Relaxed structures: Pnma Pt3Ge2(001) on Pnnm FeP2(010)

1 cell of Pt3Ge2(001) on 7 of FeP2(010), with [010] along [10-2]; the film is strained by +4.5% and −4.0% in the plane and +0.3% along its normal. The learned potential PET-MAD placed the film on the substrate, for up to three pairs of terminations. DFT then relaxed up to 6 Å on each side of the interface, with the rest of the substrate held and the rest of the film rigid, and the same atoms of each slab alone.

The strained slab of Pnma Pt3Ge2(001) alone (32 Ge and 48 Pt atoms), relaxed in r2SCAN+rVV10:
80
Lattice="-5.4215 4.9182 0 -8.1323 -9.8365 0 0 0 28.8" pbc="T T F"
Ge -5.338 -6.105 6.805
Pt -7.014 -4.978 8.288
Ge -1.173 -1.086 8.415
Ge -8.689 -6.92 8.501
Pt -4.443 -4.21 8.521
Pt -6.484 -2.354 8.55
Ge -7.552 -0.127 8.539
Pt -9.717 -4.668 8.575
Pt -11.792 -2.801 8.551
Pt -9.206 -2.015 8.572
Pt -7.689 2.042 9.852
Pt -8.478 -9.05 9.973
Ge -4.573 -2.098 9.997
Pt -2.927 -0.134 10.036
Pt -10.517 -7.173 10.132
Ge -5.514 -5.885 10.124
Ge -11.592 -4.906 10.088
Pt -5.649 0.181 10.086
Ge -8.013 -3.613 10.158
Pt -5.138 2.96 10.277
Pt -9.165 -1.931 11.684
Ge -8.694 -7.082 11.844
Pt -9.697 -4.773 11.846
Pt -4.341 -4.069 11.764
Pt -11.791 -2.888 11.81
Pt -6.415 -2.194 11.819
Ge -1.434 -0.946 11.815
Ge -7.425 0.135 11.828
Ge -3.962 1.292 11.794
Pt -6.947 -5.004 12.018
Pt -5.112 2.958 13.305
Pt -8.445 -9.033 13.54
Pt -10.541 -7.141 13.517
Ge -11.529 -4.818 13.521
Ge -8.178 -3.302 13.549
Ge -5.162 -6.038 13.551
Ge -4.646 -2.193 13.562
Pt -5.631 0.134 13.575
Pt -7.705 2.042 13.559
Pt -2.913 -0.119 13.755
Pt -6.98 -5.037 15.06
Pt -9.697 -4.784 15.244
Pt -11.772 -2.877 15.248
Ge -8.713 -7.111 15.253
Pt -4.378 -4.115 15.277
Pt -6.475 -2.223 15.291
Ge -1.096 -1.119 15.262
Ge -7.463 0.1 15.294
Ge -4.111 1.617 15.264
Pt -9.178 -1.963 15.513
Pt -2.918 -0.093 16.814
Pt -8.421 -9.05 16.915
Pt -7.683 2.08 16.901
Ge -5.518 -5.88 16.998
Ge -11.461 -4.78 17.008
Ge -4.623 -2.164 16.959
Pt -5.632 0.152 17.005
Pt -10.471 -7.119 17.055
Ge -8.011 -3.641 17.051
Pt -5.058 2.98 17.153
Pt -9.2 -1.928 18.574
Ge -1.402 -0.927 18.638
Pt -4.422 -4.08 18.671
Ge -7.525 0.059 18.682
Ge -3.923 1.331 18.734
Ge -8.611 -7.068 18.774
Pt -6.935 -5.074 18.843
Pt -11.717 -2.919 18.756
Pt -6.476 -2.215 18.81
Pt -9.663 -4.806 18.907
Pt -7.675 2.099 20.072
Pt -8.496 -9.073 20.191
Ge -11.666 -4.942 20.303
Ge -8.16 -3.377 20.329
Ge -4.508 -2.076 20.272
Pt -5.579 0.156 20.287
Pt -10.584 -7.184 20.357
Pt -5.17 2.983 20.353
Pt -2.849 -0.154 20.57
Ge -4.123 1.45 21.957

The interface (56 Fe, 32 Ge, 112 P and 48 Pt atoms), relaxed in r2SCAN+rVV10:
248
Lattice="-5.4215 4.9182 0 -8.1323 -9.8365 0 0 0 50.4" pbc="T T F"
P -10.842 -5.731 6.812
P -8.131 -5.731 6.812
P -5.42 -5.731 6.812
P -8.131 -0.813 6.812
P -5.42 -0.813 6.812
P -2.709 -0.813 6.812
P -5.42 4.105 6.812
Fe -9.489 -7.296 7.646
Fe -6.778 -7.296 7.646
Fe -9.489 -2.378 7.646
Fe -6.778 -2.378 7.646
Fe -4.067 -2.378 7.646
Fe -6.778 2.54 7.646
Fe -4.067 2.54 7.646
P -8.132 -8.938 8.258
P -10.842 -4.019 8.258
P -8.132 -4.019 8.258
P -5.421 -4.019 8.258
P -8.132 0.899 8.258
P -5.421 0.899 8.258
P -2.71 0.899 8.258
P -9.488 -6.527 9.629
P -6.777 -6.527 9.629
P -9.488 -1.609 9.629
P -6.777 -1.609 9.629
P -4.066 -1.609 9.629
P -1.356 -1.609 9.629
P -4.066 3.309 9.629
Fe -8.132 -9.831 10.344
Fe -10.842 -4.913 10.344
Fe -8.132 -4.913 10.344
Fe -5.421 -4.913 10.344
Fe -8.132 0.005 10.344
Fe -5.421 0.005 10.344
Fe -2.71 0.005 10.344
P -9.487 -8.23 11.074
P -12.197 -3.312 11.074
P -9.487 -3.312 11.074
P -6.776 -3.312 11.074
P -4.065 -3.312 11.074
P -6.776 1.606 11.074
P -4.065 1.606 11.074
P -10.843 -5.758 12.4
P -8.132 -5.758 12.4
P -5.421 -5.758 12.4
P -8.132 -0.84 12.4
P -5.421 -0.84 12.4
P -2.711 -0.84 12.4
P -5.421 4.078 12.4
Fe -9.488 -7.377 13.135
Fe -6.777 -7.377 13.135
Fe -9.488 -2.459 13.135
Fe -6.777 -2.459 13.135
Fe -4.066 -2.459 13.135
Fe -6.777 2.459 13.135
Fe -4.066 2.459 13.135
P -8.132 -8.996 13.869
P -10.843 -4.078 13.869
P -8.132 -4.078 13.869
P -5.421 -4.078 13.869
P -8.132 0.84 13.869
P -5.421 0.84 13.869
P -2.711 0.84 13.869
P -9.488 -6.537 15.211
P -6.777 -6.537 15.211
P -9.488 -1.619 15.211
P -6.777 -1.619 15.211
P -4.066 -1.619 15.211
P -1.355 -1.619 15.211
P -4.066 3.299 15.211
Fe -10.843 -4.918 15.945
Fe -8.132 -4.918 15.945
Fe -5.421 -4.918 15.945
Fe -8.132 0 15.945
Fe -5.421 0 15.945
Fe -2.711 0 15.945
Fe 0 0 15.945
P -9.488 -8.217 16.68
P -12.198 -3.299 16.68
P -9.488 -3.299 16.68
P -6.777 -3.299 16.68
P -4.066 -3.299 16.68
P -6.777 1.619 16.68
P -4.066 1.619 16.68
P -10.843 -5.758 18.021
P -8.132 -5.758 18.021
P -5.421 -5.758 18.021
P -8.132 -0.84 18.021
P -5.421 -0.84 18.021
P -2.711 -0.84 18.021
P -5.421 4.078 18.021
Fe -9.488 -7.377 18.756
Fe -6.777 -7.377 18.756
Fe -9.488 -2.459 18.756
Fe -6.777 -2.459 18.756
Fe -4.066 -2.459 18.756
Fe -6.777 2.459 18.756
Fe -4.066 2.459 18.756
P -8.132 -8.996 19.49
P -10.843 -4.078 19.49
P -8.132 -4.078 19.49
P -5.421 -4.078 19.49
P -8.132 0.84 19.49
P -5.421 0.84 19.49
P -2.711 0.84 19.49
P -9.488 -6.537 20.832
P -6.777 -6.537 20.832
P -9.488 -1.619 20.832
P -6.777 -1.619 20.832
P -4.066 -1.619 20.832
P -1.355 -1.619 20.832
P -4.066 3.299 20.832
Fe -10.843 -4.918 21.566
Fe -8.132 -4.918 21.566
Fe -5.421 -4.918 21.566
Fe -8.132 0 21.566
Fe -5.421 0 21.566
Fe -2.711 0 21.566
Fe 0 0 21.566
P -9.488 -8.217 22.301
P -12.198 -3.299 22.301
P -9.488 -3.299 22.301
P -6.777 -3.299 22.301
P -4.066 -3.299 22.301
P -6.777 1.619 22.301
P -4.066 1.619 22.301
P -10.842 -5.763 23.634
P -8.14 -5.766 23.639
P -5.411 -5.777 23.622
P -8.131 -0.86 23.636
P -5.422 -0.855 23.646
P -2.711 -0.851 23.633
P -5.421 4.072 23.633
Fe -6.777 -7.369 24.343
Fe -9.49 -7.383 24.396
Fe -9.479 -2.475 24.38
Fe -6.773 -2.472 24.391
Fe -4.067 -2.465 24.391
Fe -6.776 2.457 24.377
Fe -4.066 2.466 24.376
P -8.124 -8.993 25.094
P -10.847 -4.077 25.095
P -8.134 -4.09 25.119
P -5.418 -4.097 25.087
P -8.123 0.837 25.091
P -2.718 0.843 25.093
P -5.421 0.856 25.1
P -6.781 -6.522 26.369
P -1.353 -1.587 26.45
P -4.061 3.344 26.44
P -9.499 -6.494 26.51
P -9.469 -1.64 26.458
P -6.787 -1.575 26.463
P -4.064 -1.547 26.473
Fe -8.145 -9.783 27.096
Fe -5.392 -4.941 27.13
Fe -8.151 0.049 27.099
Fe -5.447 0.071 27.118
Fe -2.697 0.053 27.098
Fe -10.848 -4.87 27.166
Fe -8.105 -4.9 27.164
P -6.772 -8.175 27.798
P -6.721 -3.322 27.812
P -4.085 -3.323 27.841
P -4.067 1.628 27.822
P -9.463 -8.276 27.908
P -9.456 -3.315 27.918
P -6.839 1.624 27.863
Ge -6.199 -6.264 29.23
Ge -10.893 -5.645 29.406
Pt -4.131 -4.706 29.588
Pt -1.509 0.314 29.761
Pt -4.153 2.284 29.955
Ge -6.605 2.742 30.04
Ge -6.979 -3.317 30.148
Pt -9.36 -2.442 30.061
Pt -8.35 -5.438 30.188
Pt -12.553 -4.758 31.149
Ge -10.212 -4.261 31.608
Ge -7.66 -7.299 31.697
Pt -7.849 1.218 31.735
Pt -5.193 -3.382 31.831
Pt -7.267 -1.51 31.803
Pt -4.662 -0.667 31.761
Ge -2.931 1.252 31.809
Ge -9.585 -0.744 31.925
Pt -1.922 -0.979 32.125
Pt -5.302 2.019 32.345
Pt -8.774 -5.569 33.209
Pt -9.219 -8.405 33.479
Pt -6.077 -5.876 33.462
Ge -7.033 -3.545 33.47
Ge -3.691 -2.124 33.498
Ge -6.23 0.015 33.507
Pt -11.263 -6.568 33.597
Pt -9.369 -2.815 33.551
Ge -5.422 4.118 33.701
Pt -11.93 -3.748 33.793
Pt -7.914 1.149 35.029
Ge -7.758 -6.948 35.235
Ge -10.165 -4.773 35.231
Pt -5.205 -3.518 35.207
Pt -7.285 -1.618 35.223
Ge -9.642 -0.926 35.221
Pt -5.315 2.062 35.243
Pt -1.983 -0.954 35.264
Ge -2.974 1.369 35.263
Pt -4.692 -0.692 35.48
Pt -11.959 -3.749 36.724
Pt -9.241 -8.405 36.936
Ge -5.542 4.027 36.94
Pt -11.337 -6.512 36.959
Pt -6.019 -5.843 36.994
Ge -7.004 -3.516 36.981
Pt -9.366 -2.832 36.978
Ge -3.472 -2.407 36.968
Ge -6.487 0.329 36.97
Pt -8.737 -5.59 37.174
Pt -4.644 -0.667 38.469
Pt -5.315 2.058 38.62
Ge -10.508 -4.61 38.712
Pt -7.279 -1.594 38.672
Ge -9.635 -0.895 38.69
Pt -1.919 -0.938 38.665
Ge -2.924 1.405 38.678
Ge -7.614 -7.285 38.756
Pt -5.253 -3.493 38.777
Pt -7.951 1.137 38.846
Pt -8.819 -5.627 40.207
Ge -3.667 -2.046 40.34
Ge -6.13 0.144 40.313
Pt -11.328 -6.566 40.447
Pt -6.096 -5.919 40.38
Pt -9.426 -2.836 40.383
Pt -9.268 -8.389 40.477
Pt -11.968 -3.791 40.456
Ge -7.163 -3.66 40.499
Ge -5.499 4.073 40.455
Pt -7.956 1.125 41.811
Pt -7.272 -1.536 41.927
Ge -9.623 -0.841 41.928
Pt -5.348 1.992 41.895
Pt -5.186 -3.451 41.973
Pt -2.016 -0.98 41.97
Ge -2.997 1.326 42.143
Pt -4.684 -0.673 42.311
Ge -3.454 -2.344 43.654
Ge -6.446 0.393 43.652

The strained slab of Pnma Pt3Ge2(001) alone (32 Ge and 48 Pt atoms), relaxed in r2SCAN+rVV10:
80
Lattice="-5.4215 4.9182 0 -8.1323 -9.8365 0 0 0 28.8" pbc="T T F"
Ge -10.305 -5.167 6.723
Ge -7.839 -7.021 6.792
Pt -11.828 -3.719 8.053
Pt -9.153 -8.462 8.436
Ge -5.521 4.029 8.489
Pt -11.35 -6.486 8.585
Pt -6.071 -5.95 8.575
Ge -7.097 -3.657 8.63
Pt -8.747 -5.57 8.697
Pt -9.394 -2.84 8.674
Ge -9.435 -0.706 9.928
Ge -2.986 1.268 9.975
Ge -7.588 -7.357 10.108
Pt -5.143 -3.426 10.106
Pt -7.194 -1.588 10.118
Pt -1.915 -0.991 10.13
Pt -4.645 -0.699 10.052
Ge -10.532 -4.6 10.165
Pt -5.29 2.064 10.162
Pt -7.836 1.201 10.323
Pt -8.67 -5.602 11.64
Pt -5.912 -5.865 11.698
Pt -9.297 -8.437 11.806
Ge -6.985 -3.552 11.812
Ge -3.623 -2.084 11.783
Ge -6.114 0.167 11.773
Pt -11.301 -6.498 11.854
Pt -9.336 -2.852 11.852
Ge -5.528 4.013 11.866
Pt -11.95 -3.72 12.003
Pt -7.881 1.154 13.328
Ge -7.725 -6.943 13.533
Ge -10.132 -4.769 13.529
Pt -5.172 -3.513 13.505
Pt -7.251 -1.613 13.521
Ge -9.609 -0.922 13.52
Pt -5.282 2.067 13.541
Pt -1.95 -0.95 13.562
Ge -2.941 1.374 13.561
Pt -4.659 -0.687 13.778
Pt -11.926 -3.744 15.022
Pt -9.208 -8.4 15.235
Ge -5.509 4.032 15.238
Pt -11.304 -6.508 15.257
Pt -5.986 -5.838 15.292
Ge -6.97 -3.511 15.28
Pt -9.333 -2.828 15.277
Ge -3.439 -2.402 15.266
Ge -6.454 0.334 15.268
Pt -8.704 -5.585 15.472
Pt -4.611 -0.663 16.767
Pt -5.282 2.063 16.919
Ge -10.475 -4.605 17.01
Pt -7.246 -1.589 16.971
Ge -9.602 -0.89 16.989
Pt -1.886 -0.933 16.963
Ge -2.891 1.41 16.976
Ge -7.581 -7.28 17.054
Pt -5.22 -3.488 17.075
Pt -7.918 1.142 17.144
Pt -8.786 -5.623 18.505
Ge -3.634 -2.041 18.638
Ge -6.097 0.148 18.611
Pt -11.295 -6.561 18.745
Pt -6.062 -5.914 18.678
Pt -9.393 -2.832 18.681
Pt -9.235 -8.385 18.775
Pt -11.934 -3.787 18.754
Ge -7.13 -3.655 18.797
Ge -5.466 4.077 18.753
Pt -7.923 1.129 20.109
Pt -7.239 -1.531 20.226
Ge -9.59 -0.836 20.227
Pt -5.314 1.997 20.193
Pt -5.152 -3.447 20.272
Pt -1.983 -0.976 20.268
Ge -2.964 1.33 20.442
Pt -4.651 -0.668 20.609
Ge -3.42 -2.339 21.952
Ge -6.413 0.398 21.95

The interface (56 Fe, 32 Ge, 112 P and 48 Pt atoms), relaxed in r2SCAN+rVV10:
248
Lattice="-5.4215 4.9182 0 -8.1323 -9.8365 0 0 0 50.4" pbc="T T F"
P -10.842 -5.731 6.767
P -8.131 -5.731 6.767
P -5.42 -5.731 6.767
P -8.131 -0.813 6.767
P -5.42 -0.813 6.767
P -2.709 -0.813 6.767
P -5.42 4.105 6.767
Fe -9.489 -7.296 7.602
Fe -6.778 -7.296 7.602
Fe -9.489 -2.378 7.602
Fe -6.778 -2.378 7.602
Fe -4.067 -2.378 7.602
Fe -6.778 2.54 7.602
Fe -4.067 2.54 7.602
P -8.132 -8.938 8.214
P -10.842 -4.019 8.214
P -8.132 -4.019 8.214
P -5.421 -4.019 8.214
P -8.132 0.899 8.214
P -5.421 0.899 8.214
P -2.71 0.899 8.214
P -9.488 -6.527 9.585
P -6.777 -6.527 9.585
P -9.488 -1.609 9.585
P -6.777 -1.609 9.585
P -4.066 -1.609 9.585
P -1.356 -1.609 9.585
P -4.066 3.309 9.585
Fe -8.132 -9.831 10.3
Fe -10.842 -4.913 10.3
Fe -8.132 -4.913 10.3
Fe -5.421 -4.913 10.3
Fe -8.132 0.005 10.3
Fe -5.421 0.005 10.3
Fe -2.71 0.005 10.3
P -9.487 -8.23 11.029
P -12.197 -3.312 11.029
P -9.487 -3.312 11.029
P -6.776 -3.312 11.029
P -4.065 -3.312 11.029
P -6.776 1.606 11.029
P -4.065 1.606 11.029
P -10.843 -5.758 12.356
P -8.132 -5.758 12.356
P -5.421 -5.758 12.356
P -8.132 -0.84 12.356
P -5.421 -0.84 12.356
P -2.711 -0.84 12.356
P -5.421 4.078 12.356
Fe -9.488 -7.377 13.09
Fe -6.777 -7.377 13.09
Fe -9.488 -2.459 13.09
Fe -6.777 -2.459 13.09
Fe -4.066 -2.459 13.09
Fe -6.777 2.459 13.09
Fe -4.066 2.459 13.09
P -8.132 -8.996 13.825
P -10.843 -4.078 13.825
P -8.132 -4.078 13.825
P -5.421 -4.078 13.825
P -8.132 0.84 13.825
P -5.421 0.84 13.825
P -2.711 0.84 13.825
P -9.488 -6.537 15.166
P -6.777 -6.537 15.166
P -9.488 -1.619 15.166
P -6.777 -1.619 15.166
P -4.066 -1.619 15.166
P -1.355 -1.619 15.166
P -4.066 3.299 15.166
Fe -10.843 -4.918 15.901
Fe -8.132 -4.918 15.901
Fe -5.421 -4.918 15.901
Fe -8.132 0 15.901
Fe -5.421 0 15.901
Fe -2.711 0 15.901
Fe 0 0 15.901
P -9.488 -8.217 16.635
P -12.198 -3.299 16.635
P -9.488 -3.299 16.635
P -6.777 -3.299 16.635
P -4.066 -3.299 16.635
P -6.777 1.619 16.635
P -4.066 1.619 16.635
P -10.843 -5.758 17.977
P -8.132 -5.758 17.977
P -5.421 -5.758 17.977
P -8.132 -0.84 17.977
P -5.421 -0.84 17.977
P -2.711 -0.84 17.977
P -5.421 4.078 17.977
Fe -9.488 -7.377 18.712
Fe -6.777 -7.377 18.712
Fe -9.488 -2.459 18.712
Fe -6.777 -2.459 18.712
Fe -4.066 -2.459 18.712
Fe -6.777 2.459 18.712
Fe -4.066 2.459 18.712
P -8.132 -8.996 19.446
P -10.843 -4.078 19.446
P -8.132 -4.078 19.446
P -5.421 -4.078 19.446
P -8.132 0.84 19.446
P -5.421 0.84 19.446
P -2.711 0.84 19.446
P -9.488 -6.537 20.787
P -6.777 -6.537 20.787
P -9.488 -1.619 20.787
P -6.777 -1.619 20.787
P -4.066 -1.619 20.787
P -1.355 -1.619 20.787
P -4.066 3.299 20.787
Fe -10.843 -4.918 21.522
Fe -8.132 -4.918 21.522
Fe -5.421 -4.918 21.522
Fe -8.132 0 21.522
Fe -5.421 0 21.522
Fe -2.711 0 21.522
Fe 0 0 21.522
P -9.488 -8.217 22.257
P -12.198 -3.299 22.257
P -9.488 -3.299 22.257
P -6.777 -3.299 22.257
P -4.066 -3.299 22.257
P -6.777 1.619 22.257
P -4.066 1.619 22.257
P -10.838 -5.773 23.588
P -8.134 -5.776 23.598
P -5.417 -5.774 23.597
P -8.137 -0.863 23.584
P -5.427 -0.862 23.576
P -2.71 -0.845 23.595
P -5.429 4.074 23.601
Fe -9.487 -7.39 24.342
Fe -6.774 -7.385 24.336
Fe -9.491 -2.47 24.338
Fe -6.781 -2.477 24.331
Fe -4.065 -2.459 24.331
Fe -4.071 2.466 24.314
Fe -6.782 2.453 24.353
P -8.149 0.828 25.034
P -5.423 0.828 25.02
P -8.133 -8.991 25.081
P -10.829 -4.089 25.06
P -8.141 -4.081 25.064
P -5.422 -4.072 25.054
P -2.711 0.846 25.059
P -9.482 -6.544 26.435
P -6.77 -6.49 26.39
P -6.805 -1.647 26.413
P -4.055 -1.592 26.397
P -4.07 3.366 26.361
P -9.504 -1.647 26.457
P -1.351 -1.56 26.476
Fe -8.147 0.016 27.016
Fe -5.456 0.013 27
Fe -8.107 -9.761 27.124
Fe -10.816 -4.905 27.075
Fe -8.145 -4.883 27.062
Fe -5.45 -4.856 27.059
Fe -2.725 0.051 27.133
P -4.101 1.616 27.633
P -12.099 -3.292 27.775
P -4.068 -3.319 27.77
P -6.802 1.515 27.763
P -6.843 -3.316 27.897
P -9.454 -8.183 27.958
P -9.504 -3.322 27.994
Ge -2.771 -0.677 29.398
Pt -6.746 0.662 29.819
Ge -4.536 2.323 29.769
Pt -4.008 -2.745 29.924
Ge -6.339 -1.87 30.042
Pt -0.338 -0.376 29.988
Ge -6.737 -8.072 30.11
Pt -9.097 -7.306 30.061
Pt -11.15 -5.488 30.068
Pt -4.144 0.359 31.163
Ge -9.176 -5.151 31.529
Pt -6.877 -6.013 31.603
Pt -10.183 -2.892 31.643
Pt -4.322 -5.085 31.677
Ge -1.713 0.801 31.746
Pt -7.449 -3.204 31.929
Ge -7.961 1.756 31.887
Ge -4.633 3.641 32.075
Pt -6.999 -0.491 32.253
Pt -4.877 -2.361 32.43
Pt -8.975 -6.986 33.339
Ge -5.873 -4.427 33.436
Pt -2.691 -0.96 33.424
Ge -6.617 -7.757 33.489
Pt -11.014 -5.128 33.54
Ge -8.846 -1.626 33.461
Pt -3.394 1.854 33.454
Pt -6.115 2.059 33.522
Ge -5.031 -0.194 33.717
Pt -0.174 0.123 33.846
Pt -7.479 -3.102 35.038
Pt -6.857 -5.865 35.273
Ge -9.194 -5.162 35.254
Ge -2.523 -2.869 35.296
Pt -10.182 -2.839 35.251
Pt -4.886 -2.185 35.293
Pt -6.96 -0.278 35.308
Ge -2.007 0.976 35.285
Ge -4.413 3.158 35.282
Pt -4.256 -4.943 35.488
Pt -0.189 -0.024 36.793
Ge -6.588 -7.788 36.986
Pt -8.951 -7.103 36.981
Pt -11.026 -5.196 36.977
Ge -6.074 -3.943 36.996
Ge -8.479 -1.76 36.998
Pt -2.792 -0.946 37.01
Ge -5.128 -0.243 37.027
Pt -6.116 2.079 37.024
Pt -3.412 1.819 37.246
Pt -4.236 -4.949 38.495
Pt -6.874 -5.86 38.685
Ge -9.254 -5.198 38.736
Ge -2.547 -2.905 38.687
Pt -4.907 -2.215 38.689
Pt -6.934 -0.302 38.746
Pt -10.268 -2.86 38.787
Ge -1.672 0.808 38.764
Ge -4.574 3.482 38.801
Pt -7.541 -3.139 38.88
Ge -5.729 -4.154 40.347
Pt -3.376 1.813 40.277
Ge -8.687 -1.429 40.378
Pt -2.759 -0.975 40.399
Pt -6.11 2.107 40.409
Pt -8.981 -7.088 40.487
Pt -11.07 -5.252 40.519
Ge -5.039 -0.16 40.486
Pt -0.226 -0.028 40.514
Ge -6.693 -7.881 40.552
Pt -7.499 -3.131 41.883
Pt -4.868 -2.284 41.904
Pt -6.827 -5.8 42.004
Ge -9.155 -5.087 42.016
Ge -2.539 -2.945 42.026
Pt -10.156 -2.795 42.05
Pt -7.009 -0.305 41.983
Pt -4.264 -4.968 42.361
Ge -5.945 -3.789 43.725
Ge -8.37 -1.641 43.729

The strained slab of Pnma Pt3Ge2(001) alone (32 Ge and 48 Pt atoms), relaxed in r2SCAN+rVV10:
80
Lattice="-5.4215 4.9182 0 -8.1323 -9.8365 0 0 0 28.8" pbc="T T F"
Ge -1.854 1.43 6.702
Ge -4.377 3.234 6.775
Pt -0.391 -0.078 8.04
Ge -6.709 -7.865 8.542
Pt -11.206 -5.201 8.475
Pt -6.135 2.118 8.516
Pt -9.005 -7.157 8.641
Pt -2.818 -0.988 8.618
Ge -5.11 -0.168 8.555
Pt -3.455 1.757 8.657
Ge -2.752 -3.093 9.894
Ge -9.212 -5.058 10
Pt -4.376 -5.017 10.021
Pt -7.064 -0.402 10.032
Pt -5.018 -2.237 10.055
Ge -4.679 3.494 10.097
Pt -6.921 -5.878 10.17
Pt -10.29 -2.824 10.162
Ge -1.733 0.735 10.156
Pt -7.56 -3.105 10.297
Pt -3.566 1.776 11.633
Ge -5.816 -4.107 11.745
Pt -6.338 2.025 11.703
Ge -6.731 -7.853 11.846
Pt -9.074 -7.16 11.821
Pt -11.097 -5.235 11.778
Ge -8.73 -1.447 11.76
Ge -5.276 -0.3 11.802
Pt -2.91 -0.979 11.859
Pt -0.292 -0.101 11.993
Pt -7.579 -3.144 13.282
Pt -6.957 -5.908 13.517
Ge -9.294 -5.205 13.498
Pt -10.283 -2.882 13.495
Ge -2.624 -2.911 13.54
Pt -4.986 -2.228 13.537
Ge -2.107 0.934 13.529
Ge -4.514 3.116 13.526
Pt -7.061 -0.32 13.552
Pt -4.357 -4.986 13.733
Pt -0.289 -0.067 15.037
Ge -6.689 -7.83 15.23
Pt -9.052 -7.145 15.226
Pt -11.126 -5.239 15.221
Ge -6.174 -3.985 15.24
Ge -8.58 -1.803 15.242
Pt -2.892 -0.989 15.255
Ge -5.228 -0.286 15.271
Pt -6.216 2.037 15.268
Pt -3.513 1.776 15.49
Pt -4.336 -4.991 16.739
Pt -6.974 -5.902 16.93
Ge -2.647 -2.948 16.931
Pt -5.007 -2.257 16.933
Ge -9.354 -5.241 16.98
Pt -10.368 -2.902 17.032
Pt -7.034 -0.345 16.991
Ge -1.772 0.766 17.008
Ge -4.674 3.439 17.045
Pt -7.641 -3.182 17.124
Pt -3.476 1.77 18.521
Ge -5.829 -4.196 18.592
Ge -8.787 -1.472 18.622
Pt -2.859 -1.017 18.643
Pt -9.081 -7.131 18.731
Ge -5.139 -0.202 18.731
Pt -6.21 2.064 18.653
Ge -6.793 -7.924 18.796
Pt -11.17 -5.294 18.763
Pt -0.326 -0.071 18.758
Pt -7.599 -3.173 20.128
Pt -4.968 -2.327 20.149
Pt -6.927 -5.842 20.249
Pt -7.109 -0.348 20.228
Ge -9.255 -5.13 20.26
Ge -2.64 -2.987 20.27
Pt -10.256 -2.838 20.294
Pt -4.364 -5.011 20.606
Ge -6.045 -3.832 21.97
Ge -8.471 -1.684 21.973
